Relaxed structures from a DFT study of these cases:
- (cyclopentadienyl)tris(dimethylamido)hafnium adsorbed on a full inhibitor layer of butyltrihydroxysilane (bound by Si(nBu)(OH)3 + H* → SiC4H11O2* + H2O; 2.8 per nm²) on amorphous SiO2 with 4.1 OH per nm²
- the reaction [C4H10O2Si]H* + HfCp(NMe2)3 → [C4H10O2Si]Hf(C5H5)(NMe2)2* + HNMe2 (HfCp(NMe2)3 = (cyclopentadienyl)tris(dimethylamido)hafnium) at a full inhibitor layer of butyltrihydroxysilane (bound by Si(nBu)(OH)3 + H* → SiC4H11O2* + H2O; 2.8 per nm²) on amorphous SiO2 with 4.1 OH per nm²
- the reaction O-H* + HfCp(NMe2)3 → O-Hf(C5H5)(NMe2)2* + HNMe2 (HfCp(NMe2)3 = (cyclopentadienyl)tris(dimethylamido)hafnium) at a full inhibitor layer of butyltrihydroxysilane (bound by Si(nBu)(OH)3 + H* → SiC4H11O2* + H2O; 2.8 per nm²) on amorphous SiO2 with 4.1 OH per nm²
- (cyclopentadienyl)tris(dimethylamido)hafnium adsorbed on a full inhibitor layer of butyltrihydroxysilane (bound by Si(nBu)(OH)3 + H* → SiC4H11O2* + H2O; 2.8 per nm²), less one molecule per cell, on amorphous SiO2 with 4.1 OH per nm²
- the reaction O-H* + HfCp(NMe2)3 → O-Hf(C5H5)(NMe2)2* + HNMe2 (HfCp(NMe2)3 = (cyclopentadienyl)tris(dimethylamido)hafnium) at a full inhibitor layer of butyltrihydroxysilane (bound by Si(nBu)(OH)3 + H* → SiC4H11O2* + H2O; 2.8 per nm²), less one molecule per cell, on amorphous SiO2 with 4.1 OH per nm²
- the reaction [C4H10O2Si]H* + HfCp(NMe2)3 → [C4H10O2Si]Hf(C5H5)(NMe2)2* + HNMe2 (HfCp(NMe2)3 = (cyclopentadienyl)tris(dimethylamido)hafnium) at a full inhibitor layer of butyltrihydroxysilane (bound by Si(nBu)(OH)3 + H* → SiC4H11O2* + H2O; 2.8 per nm²), less one molecule per cell, on amorphous SiO2 with 4.1 OH per nm²

They can include metastable forms and reference structures, such as a clean host or a free molecule. Learned potentials proposed many of the starting structures, and made any amorphous part.

A slab (C12H42O66Si32), relaxed in r2SCAN+rVV10 with the first 34 atoms held:
152
Lattice="12.0481 0 0 -0.1842 12.0409 0 0 0 30" pbc="T T F"
H 6.495 8.504 6
H 1.397 2.37 6.221
H 5.891 4.253 6.189
H 11.44 11.547 6.235
O 0.269 11.591 6.618
O 0.771 2.226 6.933
O 8.161 3.645 7.092
H 10.633 4.226 7.212
Si 6.606 3.958 7.436
Si 6.571 8.685 7.449
Si 0.771 0.764 7.654
O 7.192 10.182 7.744
H 2.94 4.14 7.884
Si 9.444 3.98 8.027
O 5.941 2.668 8.148
O 7.549 7.546 8.092
O 5.076 8.57 8.086
O 2.237 0.405 8.21
O 6.488 5.182 8.481
O 9.145 0.083 8.704
O 11.695 0.874 8.784
O 9.067 5.368 8.81
O 3.884 10.753 8.875
O 9.703 2.679 8.951
Si 7.654 6.183 8.968
Si 7.948 10.878 9.001
Si 3.326 0.06 9.346
Si 10.2 1.178 9.301
Si 4.285 9.267 9.312
O 8.806 9.659 9.647
O 2.968 8.441 9.835
O 6.863 11.426 10.101
O 5.329 9.28 10.562
O 2.308 11.819 10.685
Si 3.019 4.312 9.33
O 3.008 5.904 9.478
O 4.466 1.168 9.66
Si 5.359 2.517 9.666
O 4.386 3.755 9.984
O 1.81 3.611 10.152
O 7.315 6.46 10.518
Si 2.843 7.031 10.596
O 6.514 2.615 10.818
O 10.336 1.093 10.9
Si 9.194 9.479 11.216
O 1.404 6.782 11.314
O 11.722 3.296 11.507
O 10.67 10.038 11.475
O 4.124 7.047 11.6
O 9.025 3.187 11.746
Si 1.291 3.335 11.66
O 9.014 7.971 11.736
Si 7.099 11.491 11.706
Si 10.445 2.383 11.875
Si 4.977 8.404 11.928
Si 7.601 2.435 12.007
Si 7.678 7.07 11.965
Si 2.003 0.307 12.128
O 7.951 0.863 12.075
O 8.167 10.358 12.107
O 1.957 1.946 12.221
O 0.306 11.865 12.331
O 6.417 7.952 12.521
O 1.675 4.573 12.669
O 5.849 11.311 12.709
Si 1.156 6.129 12.789
Si 11.42 10.637 12.774
O 3.992 9.279 12.867
O 8.03 5.917 13.021
O 0.276 9.404 13.284
O 2.739 11.641 13.26
O 10.714 1.897 13.375
O 11.707 6.098 13.429
O 7.114 2.787 13.523
O 1.907 7.216 13.75
O 10.359 11.281 13.84
H 5.744 4.21 13.862
Si 3.366 10.304 13.958
O 5.177 4.913 14.203
H 10.053 4.041 14.294
Si 1.122 8.529 14.357
H 7.937 10.215 14.358
Si 5.964 11.284 14.364
Si 10.377 0.75 14.467
Si 8.541 5.713 14.552
O 9.215 4.232 14.727
H 1.503 3.118 14.787
O 6.29 0.752 14.886
O 8.85 1.061 14.903
Si 7.442 1.881 14.878
O 9.668 6.837 14.902
H 4.154 7.397 14.86
O 2.267 9.54 14.882
O 7.13 10.298 14.876
O 4.553 10.762 14.937
Si 11.264 6.558 14.972
O 0.775 3.144 15.414
O 0.012 7.932 15.37
H 5.677 8.069 15.409
Si 5.658 5.675 15.568
O 7.308 5.795 15.563
H 2.624 0.801 15.737
O 11.431 0.89 15.66
C 4.893 7.348 15.667
H 0.096 4.639 15.847
O 11.571 5.411 16.045
O 7.243 2.769 16.195
Si 0.511 1.828 16.41
H 2.33 6.954 16.35
C 2.084 0.915 16.686
H 5.288 3.847 16.77
H 9.602 3.947 16.837
H 4.886 1.049 16.93
O 5.237 4.801 16.897
H 4.005 8.83 16.937
C 4.22 7.759 16.986
H 1.669 11.94 17.024
C 2.917 7.015 17.273
H 9.822 0.457 17.376
H 3.092 2.691 17.419
H 10.813 10.289 17.382
O 9.466 3.281 17.525
H 3.134 5.981 17.552
C 2.973 1.64 17.713
Si 7.931 2.717 17.715
H 8.328 10.406 17.727
H 3.625 10.961 17.652
H 7.243 0.425 17.78
O 11.993 2.383 17.804
H 11.067 2.696 17.848
H 4.909 7.626 17.828
C 4.353 1.01 17.886
H 1.813 8.705 18.061
C 9.323 0.258 18.325
H 6.519 4.371 18.289
C 7.977 0.987 18.374
C 2.085 7.687 18.354
C 10.363 10.086 18.358
C 4.118 11.61 18.377
H 1.163 7.137 18.546
H 10.269 9.004 18.46
C 9.017 10.788 18.489
H 5.119 11.208 18.541
H 4.927 1.619 18.593
H 2.455 1.662 18.675
O 7.023 3.643 18.68
H 9.991 0.66 19.094
H 11.064 10.434 19.122
H 2.641 7.752 19.293
H 3.571 11.536 19.32
H 7.574 0.99 19.392
H 8.563 10.556 19.458

A slab (C23H65HfN3O66Si32), relaxed in r2SCAN+rVV10 with the first 34 atoms held:
190
Lattice="12.0481 0 0 -0.1842 12.0409 0 0 0 32.5" pbc="T T F"
H 6.495 8.504 6
H 1.397 2.37 6.221
H 5.891 4.253 6.189
H 11.44 11.547 6.236
O 0.269 11.591 6.618
O 0.771 2.226 6.933
O 8.161 3.645 7.092
H 10.633 4.226 7.212
Si 6.606 3.958 7.436
Si 6.571 8.685 7.449
Si 0.771 0.764 7.654
O 7.192 10.182 7.744
H 2.94 4.14 7.884
Si 9.444 3.98 8.027
O 5.941 2.668 8.148
O 7.549 7.546 8.092
O 5.076 8.57 8.086
O 2.237 0.405 8.21
O 6.488 5.182 8.481
O 9.145 0.083 8.704
O 11.695 0.874 8.784
O 9.067 5.368 8.81
O 3.884 10.753 8.875
O 9.703 2.679 8.951
Si 7.654 6.183 8.968
Si 7.948 10.878 9.001
Si 3.326 0.06 9.347
Si 10.2 1.178 9.301
Si 4.285 9.267 9.312
O 8.806 9.659 9.647
O 2.968 8.441 9.835
O 6.863 11.426 10.101
O 5.329 9.28 10.562
O 2.308 11.819 10.685
Si 3.018 4.307 9.33
O 3.009 5.9 9.472
O 4.467 1.167 9.66
Si 5.361 2.517 9.669
O 4.387 3.754 9.984
O 1.811 3.602 10.153
O 7.307 6.469 10.512
Si 2.845 7.027 10.588
O 6.51 2.613 10.827
O 10.334 1.096 10.901
Si 9.194 9.48 11.216
O 1.4 6.783 11.296
O 11.719 3.296 11.505
O 10.668 10.041 11.479
O 4.127 7.04 11.593
Si 1.289 3.328 11.662
O 9.013 7.971 11.734
Si 7.099 11.49 11.707
O 9.016 3.185 11.761
Si 10.44 2.386 11.878
Si 4.977 8.399 11.925
Si 7.591 2.434 12.024
Si 7.676 7.072 11.958
Si 2.005 0.302 12.13
O 7.949 0.861 12.077
O 8.167 10.357 12.107
O 1.954 1.939 12.222
O 0.313 11.849 12.339
O 6.415 7.95 12.52
O 1.676 4.575 12.657
O 5.849 11.304 12.712
Si 1.151 6.126 12.767
Si 11.419 10.629 12.782
O 3.988 9.265 12.868
O 8.025 5.907 12.997
O 0.248 9.379 13.299
O 2.745 11.63 13.257
O 10.717 1.902 13.378
O 11.695 6.104 13.392
O 7.106 2.764 13.545
O 1.905 7.206 13.734
O 10.374 11.282 13.857
Si 3.363 10.29 13.957
H 5.582 4.033 14.28
H 9.974 4.045 14.337
Si 1.114 8.505 14.355
H 7.928 10.176 14.354
Si 5.967 11.264 14.365
Si 10.401 0.755 14.474
Si 8.488 5.73 14.546
O 5.009 4.702 14.669
O 9.129 4.24 14.754
O 6.313 0.724 14.905
O 8.872 1.046 14.917
Si 7.458 1.864 14.895
Si 11.242 6.527 14.938
O 9.652 6.827 14.888
H 4.123 7.316 14.918
O 2.252 9.53 14.874
O 7.124 10.264 14.875
O 4.551 10.747 14.937
H 1.735 3.184 14.95
O 0.896 3.115 15.416
O 0.021 7.876 15.375
O 7.237 5.902 15.509
H 2.7 0.731 15.633
O 11.476 0.913 15.65
H 0.109 4.604 15.788
Si 5.636 5.661 15.844
C 4.679 7.247 15.858
H 5.396 8.076 15.857
O 11.513 5.322 15.967
O 7.291 2.737 16.226
H 2.095 6.288 16.163
Si 0.62 1.782 16.381
C 2.17 0.804 16.59
H 4.947 0.625 16.88
H 9.749 3.818 16.881
H 1.709 11.82 16.86
C 3.716 7.395 17.047
H 3.235 8.378 17.002
C 2.632 6.322 17.116
H 3.1 5.339 17.233
O 5.53 5.038 17.337
H 3.348 2.441 17.387
H 7.453 0.254 17.461
H 10.023 0.344 17.461
O 9.621 3.049 17.455
H 11.044 10.199 17.528
H 8.536 10.245 17.609
H 3.478 10.637 17.591
C 3.105 1.405 17.655
Si 8.051 2.586 17.696
H 6.24 4.471 17.704
H 8.418 5.472 17.697
C 4.406 0.624 17.829
O 0.105 2.285 17.824
H 11.213 2.559 17.86
H 8.577 7.204 17.964
H 4.287 7.377 17.982
H 1.1 7.498 18.104
C 8.048 0.792 18.211
C 9.411 0.103 18.333
H 0.911 5.759 18.321
C 1.646 6.562 18.251
C 4.031 11.235 18.316
H 9.929 6.129 18.365
C 8.828 6.213 18.376
C 10.502 9.963 18.449
C 9.131 10.627 18.448
H 5.049 1.157 18.54
H 10.428 8.877 18.519
H 4.993 10.74 18.469
H 2.567 1.453 18.608
O 7.285 3.577 18.694
H 7.483 0.684 19.144
H 9.963 0.498 19.194
H 2.169 6.632 19.21
H 5.236 3 19.314
H 4.245 5.147 19.334
H 11.109 10.313 19.288
H 3.484 11.209 19.263
H 8.581 10.361 19.359
H 3.048 3.875 19.66
N 8.284 6.054 19.705
H 5.989 7.149 19.929
C 3.945 4.377 20.041
H 8.489 8.109 20.149
N 5.048 3.415 20.223
H 9.787 2.573 20.263
C 8.786 7.126 20.545
Hf 7.26 4.494 20.576
H 9.888 7.123 20.588
H 3.666 1.905 20.806
H 4.505 7.107 20.901
C 5.605 7.077 20.948
H 3.716 4.836 21.001
C 4.619 2.341 21.129
C 9.179 2.909 21.09
H 5.37 1.555 21.169
H 7.641 1.319 21.276
H 5.92 7.98 21.497
C 8.041 2.261 21.615
N 6.086 5.874 21.604
H 8.401 7.044 21.562
H 10.168 4.821 21.654
C 9.383 4.101 21.823
H 4.486 2.752 22.131
C 7.533 3.053 22.669
C 8.365 4.191 22.8
H 4.429 5.838 22.926
C 5.532 5.824 22.937
H 6.678 2.817 23.283
H 5.841 4.928 23.474
H 8.244 4.989 23.515
H 5.839 6.698 23.536

A slab (C21H58HfN2O66Si32), relaxed in r2SCAN+rVV10 with the first 34 atoms held:
180
Lattice="12.0481 0 0 -0.1842 12.0409 0 0 0 32.5" pbc="T T F"
H 6.495 8.504 6
H 1.397 2.37 6.221
H 5.891 4.253 6.189
H 11.44 11.547 6.236
O 0.269 11.591 6.618
O 0.771 2.226 6.933
O 8.161 3.645 7.092
H 10.633 4.226 7.212
Si 6.606 3.958 7.436
Si 6.571 8.685 7.449
Si 0.771 0.764 7.654
O 7.192 10.182 7.744
H 2.94 4.14 7.884
Si 9.444 3.98 8.027
O 5.941 2.668 8.148
O 7.549 7.546 8.092
O 5.076 8.57 8.086
O 2.237 0.405 8.21
O 6.488 5.182 8.481
O 9.145 0.083 8.704
O 11.695 0.874 8.784
O 9.067 5.368 8.81
O 3.884 10.753 8.875
O 9.703 2.679 8.951
Si 7.654 6.183 8.968
Si 7.948 10.878 9.001
Si 3.326 0.06 9.347
Si 10.2 1.178 9.301
Si 4.285 9.267 9.312
O 8.806 9.659 9.647
O 2.968 8.441 9.835
O 6.863 11.426 10.101
O 5.329 9.28 10.562
O 2.308 11.819 10.685
Si 3.021 4.309 9.328
O 3.016 5.902 9.471
O 4.467 1.167 9.659
Si 5.36 2.516 9.668
O 4.387 3.753 9.986
O 1.809 3.609 10.148
O 7.313 6.461 10.518
Si 2.845 7.028 10.588
O 6.511 2.61 10.824
O 10.331 1.094 10.9
Si 9.189 9.476 11.218
O 1.398 6.784 11.29
O 11.719 3.296 11.499
O 10.659 10.046 11.479
O 4.122 7.044 11.598
Si 1.288 3.334 11.656
O 9.007 7.968 11.742
Si 7.096 11.487 11.707
O 9.017 3.186 11.755
Si 10.441 2.386 11.872
Si 4.971 8.404 11.927
Si 7.594 2.43 12.018
Si 7.668 7.069 11.968
Si 2.003 0.311 12.126
O 7.949 0.858 12.077
O 8.162 10.352 12.111
O 1.958 1.949 12.219
O 0.303 11.872 12.32
O 6.41 7.957 12.522
O 1.673 4.58 12.654
O 5.845 11.299 12.708
Si 1.147 6.132 12.763
Si 11.422 10.644 12.771
O 3.981 9.276 12.863
O 7.997 5.916 13.03
O 0.275 9.404 13.267
O 2.732 11.64 13.261
O 10.71 1.909 13.375
O 11.69 6.11 13.383
O 7.113 2.764 13.539
O 1.896 7.214 13.73
O 10.386 11.291 13.859
Si 3.356 10.299 13.956
H 9.951 4.037 14.244
H 5.64 4.117 14.152
Si 1.112 8.523 14.339
H 7.893 10.124 14.306
Si 5.962 11.255 14.363
Si 10.405 0.764 14.476
O 5.095 4.839 14.484
Si 8.494 5.736 14.57
H 1.682 3.2 14.803
O 9.165 4.25 14.757
O 6.315 0.714 14.897
O 8.877 1.056 14.924
Si 7.453 1.853 14.884
Si 11.246 6.551 14.928
O 9.654 6.842 14.881
H 4.163 7.374 14.887
O 2.251 9.536 14.875
O 7.123 10.257 14.868
O 4.543 10.752 14.937
O 0.859 3.157 15.299
O -0.003 7.92 15.346
O 7.287 5.866 15.598
H 2.711 0.829 15.683
O 11.479 0.94 15.651
H 5.53 8.103 15.706
H 0.119 4.638 15.762
Si 5.645 5.684 15.779
C 4.771 7.318 15.797
O 11.562 5.38 15.978
O 7.264 2.729 16.21
H 2.169 6.591 16.189
Si 0.603 1.879 16.34
C 2.169 0.951 16.63
H 9.609 3.861 16.69
H 4.978 0.988 16.929
C 3.883 7.594 17.022
H 3.52 8.626 16.97
H 1.736 11.979 16.965
O 5.364 4.968 17.203
C 2.686 6.657 17.152
H 3.253 2.691 17.352
O 9.538 3.248 17.44
H 3.04 5.645 17.371
H 7.744 0.194 17.496
H 9.612 7.012 17.546
H 6.005 4.358 17.6
H 7.422 7.863 17.634
H 3.643 10.93 17.632
H 10.226 0.581 17.654
C 3.071 1.655 17.662
O 0.052 2.483 17.727
Si 8.028 2.615 17.672
H 11.162 2.76 17.745
C 4.42 0.968 17.869
H 4.481 7.524 17.936
H 1.293 8.094 17.99
C 1.704 7.108 18.224
H 9.108 10.362 18.175
H 11.577 10.723 18.153
C 8.179 0.855 18.257
H 0.867 6.412 18.314
C 4.127 11.574 18.369
C 9.617 0.411 18.543
H 5.002 1.563 18.584
H 2.536 1.714 18.615
C 9.598 6.754 18.613
H 5.114 11.146 18.565
O 7.191 3.539 18.691
H 10.213 5.861 18.739
C 7.404 7.678 18.718
C 9.578 10.99 18.941
H 6.37 7.503 19.01
H 7.549 0.729 19.145
N 8.237 6.539 19.064
H 10.082 7.584 19.15
C 11.043 10.601 19.1
H 2.195 7.18 19.199
H 7.754 8.598 19.21
H 10.063 1.041 19.323
H 3.548 11.52 19.295
H 11.161 9.563 19.412
H 4.687 3.844 19.714
H 3.747 5.332 19.798
H 11.539 11.235 19.84
H 9.031 10.8 19.872
H 10.53 3.663 20.109
Hf 7.559 4.925 20.09
C 4.474 4.713 20.339
N 5.687 5.458 20.615
C 9.787 3.912 20.854
H 8.6 2.032 21.025
H 4.717 7.292 20.986
C 8.768 3.052 21.336
H 3.996 4.364 21.266
H 10.265 6.027 21.35
C 9.648 5.156 21.507
C 5.437 6.607 21.458
H 6.356 7.176 21.63
C 8.007 3.762 22.292
C 8.546 5.067 22.392
H 5.026 6.319 22.437
H 7.152 3.386 22.833
H 8.183 5.855 23.035

A slab (C23H65HfN3O66Si32), relaxed in r2SCAN+rVV10 with the first 34 atoms held:
190
Lattice="12.0481 0 0 -0.1842 12.0409 0 0 0 32.5" pbc="T T F"
H 6.495 8.504 6
H 1.397 2.37 6.221
H 5.891 4.253 6.189
H 11.44 11.547 6.236
O 0.269 11.591 6.618
O 0.771 2.226 6.933
O 8.161 3.645 7.092
H 10.633 4.226 7.212
Si 6.606 3.958 7.436
Si 6.571 8.685 7.449
Si 0.771 0.764 7.654
O 7.192 10.182 7.744
H 2.94 4.14 7.884
Si 9.444 3.98 8.027
O 5.941 2.668 8.148
O 7.549 7.546 8.092
O 5.076 8.57 8.086
O 2.237 0.405 8.21
O 6.488 5.182 8.481
O 9.145 0.083 8.704
O 11.695 0.874 8.784
O 9.067 5.368 8.81
O 3.884 10.753 8.875
O 9.703 2.679 8.951
Si 7.654 6.183 8.968
Si 7.948 10.878 9.001
Si 3.326 0.06 9.347
Si 10.2 1.178 9.301
Si 4.285 9.267 9.312
O 8.806 9.659 9.647
O 2.968 8.441 9.835
O 6.863 11.426 10.101
O 5.329 9.28 10.562
O 2.308 11.819 10.685
Si 2.995 4.288 9.337
O 2.953 5.881 9.492
O 4.469 1.168 9.664
Si 5.361 2.521 9.675
O 4.379 3.755 9.983
O 1.801 3.554 10.16
O 7.308 6.465 10.514
Si 2.849 7.029 10.594
O 10.331 1.089 10.902
O 6.5 2.628 10.854
Si 9.23 9.485 11.203
O 1.423 6.824 11.351
O 10.72 10.005 11.471
O 11.734 3.251 11.585
O 4.158 7.022 11.563
Si 1.304 3.294 11.685
O 9.043 7.972 11.698
Si 7.106 11.461 11.706
O 9.027 3.165 11.789
Si 10.443 2.346 11.928
Si 7.678 7.125 11.933
Si 4.979 8.395 11.919
Si 7.598 2.42 12.037
Si 2.02 0.272 12.144
O 7.914 0.847 12.079
O 8.221 10.375 12.098
O 1.978 1.905 12.235
O 0.346 11.783 12.393
O 6.449 8.042 12.477
O 1.724 4.564 12.636
O 5.866 11.228 12.714
Si 1.194 6.1 12.791
O 3.933 9.248 12.816
Si 11.446 10.554 12.805
O 7.996 6.019 13.04
O 0.261 9.287 13.329
O 2.772 11.627 13.286
O 10.674 1.786 13.405
O 11.75 6.1 13.429
O 7.205 2.751 13.599
O 1.987 7.135 13.799
Si 3.369 10.254 13.946
O 10.379 11.177 13.875
H 8.427 3.914 14.3
Si 1.158 8.445 14.388
Si 5.963 11.207 14.366
Si 10.327 0.646 14.492
H 3.843 6.796 14.495
O 4.808 6.78 14.514
H 8.013 10.284 14.5
Si 8.419 6.043 14.608
H 2.079 1.896 14.745
O 6.195 0.693 14.873
O 8.77 0.881 14.865
Si 7.401 1.75 14.921
O 8.889 4.52 14.898
O 9.727 6.956 14.906
O 2.281 9.488 14.885
O 7.143 10.258 14.911
O 4.573 10.631 14.932
Si 11.274 6.503 14.963
O 1.379 2.328 15.237
O 0.126 7.793 15.446
O 7.206 6.58 15.497
O 11.262 0.818 15.765
Si 5.629 6.614 15.917
O 11.411 5.284 16.004
H 5.31 4.382 16.08
H 0.149 4.746 16.144
O 7.275 2.63 16.244
H 2.05 11.744 16.337
Si 0.576 1.489 16.402
H 9.768 3.958 16.599
O 5.264 5.168 16.635
H 5.903 8.825 16.717
H -0.045 10.53 16.944
C 1.574 0.108 17.115
C 5.379 7.962 17.143
H 4.324 8.255 17.197
H 3.637 2.076 17.338
O 9.634 3.309 17.309
H 7.825 11.997 17.266
H 4.066 11.716 17.367
O 0.14 2.606 17.489
H 8.189 9.532 17.53
H 11.233 2.814 17.575
H 2.139 9.542 17.631
H 9.642 0.369 17.728
Si 8.073 2.96 17.671
C 0.571 11.002 17.719
H 5.881 0.147 17.832
H 2.241 0.51 17.886
H 5.249 2.532 17.894
H 6.553 4.61 17.852
H 9.88 9.883 17.883
C 8.635 0.209 18.13
C 4.258 2.206 18.241
H 0.021 8.313 18.248
C 4.702 11.946 18.232
O 7.32 4.24 18.322
C 8.891 9.769 18.334
C 1.447 9.943 18.381
H 6.831 7.043 18.49
H -0.139 11.398 18.458
C 5.913 7.639 18.55
C 8.122 1.495 18.792
H 3.83 3.029 18.819
H 4.788 11.033 18.827
H 4.525 6.025 18.889
N 4.348 0.995 19.025
C 0.636 8.813 19
H 8.93 8.91 19.007
H 6.203 8.569 19.05
H 2.074 10.422 19.144
C 8.472 11.042 19.06
H 7.126 1.334 19.223
H 1.307 2.082 19.442
C 4.893 6.911 19.419
H 1.279 8.06 19.46
H 7.475 10.911 19.496
H 8.767 1.759 19.639
H 4.024 7.567 19.558
H -0.037 9.191 19.775
H 9.149 11.242 19.899
C 1.576 1.884 20.468
H 5.912 3.1 20.486
H 6.292 5.799 20.636
H 5.296 9.619 20.733
C 5.467 6.503 20.768
H 0.593 11.878 20.816
Hf 3.834 0.85 21.015
H 2.633 3.753 21.07
C 1.291 0.708 21.198
H 2.972 9 21.206
H 5.876 11.221 21.229
C 2.265 2.769 21.33
H 5.85 7.37 21.312
H 4.714 6.023 21.397
C 6.147 2.859 21.526
C 5.171 10.421 21.474
N 3.802 10.917 21.493
H 7.24 2.749 21.595
C 2.898 9.862 21.887
H 1.864 10.201 21.877
N 5.461 1.662 21.954
H 5.874 3.732 22.142
C 1.786 0.875 22.517
H 5.462 10.011 22.453
C 2.386 2.149 22.6
H 3.13 9.489 22.896
H 1.735 0.147 23.313
C 5.757 1.348 23.334
H 6.83 1.152 23.48
H 2.874 2.57 23.466
H 5.212 0.455 23.656
H 5.486 2.171 24.018

A slab (C23H65HfN3O66Si32), relaxed in r2SCAN+rVV10 with the first 34 atoms held:
190
Lattice="12.0481 0 0 -0.1842 12.0409 0 0 0 32.5" pbc="T T F"
H 6.495 8.504 6
H 1.397 2.37 6.221
H 5.891 4.253 6.189
H 11.44 11.547 6.236
O 0.269 11.591 6.618
O 0.771 2.226 6.933
O 8.161 3.645 7.092
H 10.633 4.226 7.212
Si 6.606 3.958 7.436
Si 6.571 8.685 7.449
Si 0.771 0.764 7.654
O 7.192 10.182 7.744
H 2.94 4.14 7.884
Si 9.444 3.98 8.027
O 5.941 2.668 8.148
O 7.549 7.546 8.092
O 5.076 8.57 8.086
O 2.237 0.405 8.21
O 6.488 5.182 8.481
O 9.145 0.083 8.704
O 11.695 0.874 8.784
O 9.067 5.368 8.81
O 3.884 10.753 8.875
O 9.703 2.679 8.951
Si 7.654 6.183 8.968
Si 7.948 10.878 9.001
Si 3.326 0.06 9.347
Si 10.2 1.178 9.301
Si 4.285 9.267 9.312
O 8.806 9.659 9.647
O 2.968 8.441 9.835
O 6.863 11.426 10.101
O 5.329 9.28 10.562
O 2.308 11.819 10.685
Si 3.01 4.295 9.335
O 2.987 5.89 9.478
O 4.473 1.166 9.662
Si 5.367 2.517 9.671
O 4.386 3.751 9.987
O 1.806 3.585 10.161
O 7.31 6.47 10.512
Si 2.859 7.027 10.587
O 6.536 2.629 10.816
O 10.33 1.086 10.902
Si 9.22 9.486 11.207
O 1.427 6.808 11.33
O 10.706 10.019 11.464
O 11.737 3.253 11.56
O 4.158 7.028 11.569
Si 1.311 3.297 11.681
O 9.047 7.971 11.71
Si 7.101 11.47 11.709
Si 10.472 2.327 11.931
O 9.046 3.158 11.876
Si 7.689 7.11 11.936
Si 4.992 8.392 11.922
O 7.947 0.848 12.049
Si 7.584 2.411 12.037
Si 2.025 0.28 12.149
O 8.195 10.361 12.1
O 1.983 1.912 12.214
O 0.338 11.809 12.377
O 6.454 8.013 12.49
O 1.701 4.563 12.652
O 5.867 11.29 12.737
Si 1.178 6.102 12.774
Si 11.445 10.579 12.788
O 3.987 9.227 12.872
O 8.027 5.969 13.003
O 0.282 9.321 13.295
O 2.771 11.596 13.264
O 10.751 1.789 13.409
O 11.712 6.112 13.375
O 7.092 2.737 13.551
H 9.192 3.879 13.728
O 1.955 7.136 13.789
O 10.363 11.189 13.852
Si 3.38 10.258 13.965
H 3.986 6.483 14.342
O 4.929 6.288 14.388
Si 1.147 8.463 14.366
Si 5.963 11.258 14.395
Si 10.334 0.655 14.487
Si 8.486 5.793 14.541
H 7.996 10.296 14.453
O 9.179 4.31 14.594
O 8.781 0.973 14.818
O 6.221 0.723 14.95
Si 7.395 1.825 14.9
Si 11.281 6.491 14.921
O 2.286 9.475 14.887
O 7.147 10.29 14.906
O 9.695 6.806 14.968
O 4.57 10.675 14.954
O 0.053 7.834 15.385
H 0.819 3.427 15.539
O 7.256 5.991 15.532
O 1.187 2.536 15.584
O 11.243 0.773 15.78
O 11.747 5.229 15.835
Si 5.663 6.232 15.847
O 7.309 2.722 16.221
H 9.669 3.789 16.197
H 5.093 4.091 16.303
H 5.891 8.574 16.403
H 2.134 11.978 16.369
Si 0.441 1.49 16.6
O 5.139 4.949 16.738
H 11.453 5.154 16.749
H 0.184 10.463 16.793
C 5.4 7.723 16.889
H 4.326 7.957 16.88
C 1.597 0.174 17.161
O 9.622 3.585 17.151
H 3.88 1.957 17.318
H 7.821 0.013 17.402
H 9.532 0.397 17.413
Si 8.119 3.077 17.625
H 8.18 9.602 17.647
H 2.476 9.728 17.574
C 0.705 10.939 17.634
H 11.014 2.725 17.723
H 9.904 9.968 17.673
H 0.56 8.126 17.841
O 11.844 2.236 17.892
H 2.183 0.588 17.992
H 6.501 4.581 17.958
C 8.656 0.291 18.059
H 5.441 2.309 18.064
H 4.171 11.646 18.099
C 4.362 2.255 18.267
C 5.883 7.595 18.34
C 1.663 9.942 18.278
C 9.013 9.876 18.301
O 7.319 4.264 18.376
H 6.96 7.392 18.357
H -0.077 11.196 18.362
H 4.024 3.259 18.521
H 6.03 9.713 18.642
C 8.35 1.625 18.746
C 0.987 8.645 18.703
H 5.405 6.733 18.82
H 5.814 0.143 18.95
C 4.721 0.043 19.041
H 9.182 9.052 18.997
C 8.726 11.184 19.03
H 1.829 3.542 19.05
H 2.125 10.427 19.144
H 1.691 7.966 19.191
C 5.588 8.85 19.152
H 4.505 9.023 19.153
N 4.096 1.321 19.332
H 7.46 1.529 19.375
H 9.167 1.883 19.434
H 0.173 8.836 19.406
H 7.858 11.066 19.691
H 9.572 11.444 19.678
H 4.342 11.357 19.834
C 1.843 3.412 20.121
H 0.048 2.162 20.421
H 7.182 8.605 20.6
C 6.102 8.771 20.582
H 3.675 4.508 20.775
C 0.894 2.671 20.855
H 0.29 10.572 20.889
C 2.805 3.917 21.027
Hf 3.112 1.43 21.129
H 6.18 1.93 21.053
H 5.632 7.946 21.124
H 5.898 9.691 21.134
H 2.585 9.697 21.189
H 0.112 0.196 21.357
N 1.957 11.699 21.543
C 0.546 11.374 21.598
C 2.731 10.521 21.905
H 3.797 10.751 21.947
C 6.079 1.627 22.096
C 1.264 2.716 22.222
H 6.799 0.815 22.29
C 2.443 3.493 22.33
N 4.721 1.21 22.364
H 0.257 11.015 22.599
H 6.38 2.48 22.725
H 2.432 10.141 22.894
H 0.745 2.233 23.038
H 2.981 3.711 23.241
C 4.534 0.879 23.761
H 3.502 0.572 23.952
H 5.188 0.047 24.067
H 4.764 1.73 24.422
